Relaxed structures: F-43m ZnTe(110) on Pbcn MgTe2O5(110)

3 cells of ZnTe(110) on 1 of MgTe2O5(110), with [001] along [001]; the film is strained by −0.8% and −2.4% in the plane and +1.4% along its normal. The learned potential PET-MAD placed the film on the substrate, for up to three pairs of terminations. DFT then relaxed up to 6 Å on each side of the interface, with the rest of the substrate held and the rest of the film rigid, and the same atoms of each slab alone.

The interface (16 Mg, 80 O, 59 Te and 27 Zn atoms), relaxed in r2SCAN+rVV10:
182
Lattice="5.9394 0 0 0 12.8125 0 0 0 57.6" pbc="T T F"
O 4.38 5.747 7.22
O 4.528 12.153 7.222
O 5.033 2.162 7.256
O 3.872 8.57 7.255
Mg 4.424 3.891 7.82
Mg 4.486 10.297 7.821
Te 5.604 0.608 8.058
Te 3.306 7.014 8.061
O 2.667 3.514 8.623
O 0.304 9.923 8.624
O 5.152 4.279 9.642
O 3.75 10.682 9.64
O 4.622 0.672 9.763
O 4.297 7.09 9.76
Te 0.034 5.898 10.108
Te 2.935 12.303 10.108
Te 2.901 3.342 10.44
Te 0.069 9.751 10.441
O 1.518 1.948 10.662
O 1.449 8.354 10.665
O 1.851 4.83 10.948
O 1.12 11.24 10.945
O 5.618 5.855 11.942
O 3.293 12.257 11.941
Te 0.036 2.204 11.985
Te 2.933 8.611 11.984
O 0.307 0.555 12.804
O 2.661 6.961 12.803
Mg 1.485 5.295 12.924
Mg 1.485 11.702 12.924
O 1.09 3.225 13.179
O 1.88 9.631 13.179
O 4.059 1.948 13.344
O 4.85 8.354 13.344
Mg 4.455 6.284 13.598
Mg 4.455 12.69 13.598
O 3.265 4.608 13.756
O 5.644 11.014 13.756
Te 3.004 2.942 14.525
O 0.295 5.761 14.542
Te 5.905 9.349 14.525
O 2.674 12.167 14.542
O 4.85 0.397 15.618
O 4.059 6.804 15.618
O 4.455 3.219 15.876
O 4.455 9.625 15.876
Te 5.905 1.86 16.112
Te 3.004 8.267 16.112
Te 0.035 5.653 16.373
Te 2.935 12.06 16.373
O 1.485 4.295 16.609
O 1.485 10.701 16.609
O 1.88 0.71 16.867
O 1.09 7.117 16.867
O 5.644 1.753 17.943
O 3.265 8.159 17.943
Te 2.935 4.572 17.96
Te 0.035 10.978 17.96
O 2.674 2.906 18.729
O 0.295 9.312 18.729
Mg 1.485 1.23 18.888
Mg 1.485 7.636 18.888
O 1.88 5.566 19.142
O 1.09 11.972 19.142
O 4.85 4.289 19.307
O 4.059 10.695 19.307
Mg 4.455 2.218 19.561
Mg 4.455 8.625 19.561
O 3.265 0.542 19.719
O 5.644 6.949 19.719
O 0.295 1.695 20.505
Te 5.905 5.283 20.489
O 2.674 8.102 20.505
Te 3.004 11.69 20.489
O 4.059 2.738 21.581
O 4.85 9.145 21.581
O 4.455 5.56 21.839
O 4.455 11.966 21.839
Te 3.004 4.202 22.075
Te 5.905 10.608 22.075
Te 0.035 1.588 22.337
Te 2.935 7.994 22.337
O 1.485 0.23 22.573
O 1.485 6.636 22.573
O 1.09 3.051 22.83
O 1.88 9.457 22.83
Te 2.935 0.506 23.924
O 3.265 4.094 23.907
Te 0.035 6.913 23.924
O 5.644 10.5 23.907
O 0.295 5.247 24.693
O 2.674 11.653 24.693
Mg 1.485 3.571 24.851
Mg 1.485 9.977 24.851
O 1.88 1.501 25.105
O 1.09 7.907 25.105
O 4.85 0.224 25.27
O 4.059 6.63 25.27
Mg 4.418 4.546 25.506
Mg 4.479 10.953 25.518
O 5.617 2.888 25.602
O 3.284 9.296 25.648
Te 5.892 1.258 26.441
Te 3.038 7.655 26.469
O 0.306 10.38 26.515
O 2.574 4.023 26.591
O 4.786 5.008 27.468
O 4.089 11.465 27.492
O 4.413 1.544 27.719
O 4.564 7.895 27.727
Te 3.035 0.145 27.937
Te 5.886 6.461 27.962
Te 5.908 10.367 28.348
Te 3.03 3.954 28.405
O 1.558 9.074 28.668
O 0.883 11.954 28.738
O 1.43 2.67 28.855
O 2.183 5.503 29.005
O 3.314 0.071 29.747
O 5.577 6.264 29.744
Te 0.117 2.609 30.299
Te 2.443 9.056 30.44
Mg 1.661 12.311 30.574
Mg 1.277 5.871 30.773
O 1.418 10.459 31.051
O 0.752 1.087 31.217
O 1.341 7.811 31.329
O 0.875 3.987 31.352
Te 4.212 6.436 32.59
Te 4.466 10.756 32.572
Te 3.89 2.312 32.676
Zn 5.885 8.509 32.718
Zn 5.553 0.364 32.904
Zn 5.582 4.258 33.066
Zn 2.962 10.758 34.731
Te 1.343 0.072 34.86
Zn 2.953 6.54 34.869
Te 1.403 8.645 34.893
Zn 2.749 2.258 35.049
Te 1.336 4.433 35.005
Te 4.292 10.786 37.041
Zn 5.842 0.064 37.077
Te 4.347 2.228 37.103
Zn 5.789 4.409 37.142
Te 4.329 6.551 37.097
Zn 5.856 8.685 37.068
Te 1.357 0.115 39.266
Zn 2.864 2.25 39.266
Te 1.357 4.386 39.266
Zn 2.864 6.52 39.266
Te 1.357 8.657 39.266
Zn 2.864 10.791 39.266
Zn 5.833 0.114 41.448
Te 4.327 2.251 41.448
Zn 5.833 4.385 41.448
Te 4.327 6.521 41.448
Zn 5.833 8.656 41.448
Te 4.327 10.792 41.448
Te 1.357 0.115 43.63
Zn 2.864 2.25 43.63
Te 1.357 4.386 43.63
Zn 2.864 6.52 43.63
Te 1.357 8.657 43.63
Zn 2.864 10.791 43.63
Zn 5.822 0.119 45.778
Te 4.308 2.256 45.829
Zn 5.822 4.39 45.778
Te 4.308 6.526 45.829
Zn 5.822 8.661 45.778
Te 4.308 10.797 45.829
Te 1.366 0.126 47.949
Te 1.366 4.396 47.949
Te 1.366 8.667 47.949
Zn 2.891 2.26 48.078
Zn 2.891 6.531 48.078
Zn 2.891 10.802 48.078
Zn 5.366 0.126 49.638
Zn 5.366 4.397 49.638
Zn 5.366 8.668 49.638
Te 4.15 2.262 50.38
Te 4.15 6.533 50.38
Te 4.15 10.804 50.38

The strained slab of F-43m ZnTe(110) alone (27 Te and 27 Zn atoms), relaxed in r2SCAN+rVV10:
54
Lattice="5.9394 0 0 0 12.8125 0 0 0 32" pbc="T T F"
Te 4.144 2.267 7.068
Te 4.144 6.538 7.068
Te 4.144 10.808 7.067
Zn 5.357 0.131 7.811
Zn 5.357 4.402 7.812
Zn 5.357 8.672 7.811
Zn 2.885 2.265 9.372
Zn 2.885 6.536 9.372
Zn 2.885 10.806 9.371
Te 1.36 0.129 9.501
Te 1.359 4.401 9.502
Te 1.359 8.672 9.502
Te 4.305 2.261 11.618
Te 4.305 6.531 11.618
Te 4.304 10.802 11.617
Zn 5.817 0.124 11.671
Zn 5.817 4.395 11.671
Zn 5.817 8.666 11.671
Te 1.357 0.12 13.819
Zn 2.864 2.254 13.819
Te 1.357 4.391 13.819
Zn 2.864 6.525 13.819
Te 1.357 8.662 13.819
Zn 2.864 10.796 13.819
Zn 5.833 0.119 16.002
Te 4.327 2.255 16.001
Zn 5.833 4.39 16.002
Te 4.327 6.526 16.001
Zn 5.833 8.661 16.002
Te 4.327 10.797 16.001
Te 1.357 0.12 18.183
Zn 2.864 2.254 18.184
Te 1.357 4.391 18.183
Zn 2.864 6.525 18.184
Te 1.357 8.662 18.183
Zn 2.864 10.796 18.184
Zn 5.822 0.124 20.331
Zn 5.822 4.394 20.331
Zn 5.822 8.665 20.331
Te 4.308 2.26 20.382
Te 4.308 6.531 20.382
Te 4.308 10.802 20.382
Te 1.367 0.13 22.502
Te 1.367 4.401 22.502
Te 1.367 8.672 22.502
Zn 2.891 2.265 22.631
Zn 2.891 6.536 22.631
Zn 2.891 10.807 22.631
Zn 5.366 0.131 24.192
Zn 5.366 4.402 24.192
Zn 5.366 8.673 24.192
Te 4.15 2.267 24.933
Te 4.15 6.538 24.933
Te 4.15 10.809 24.933
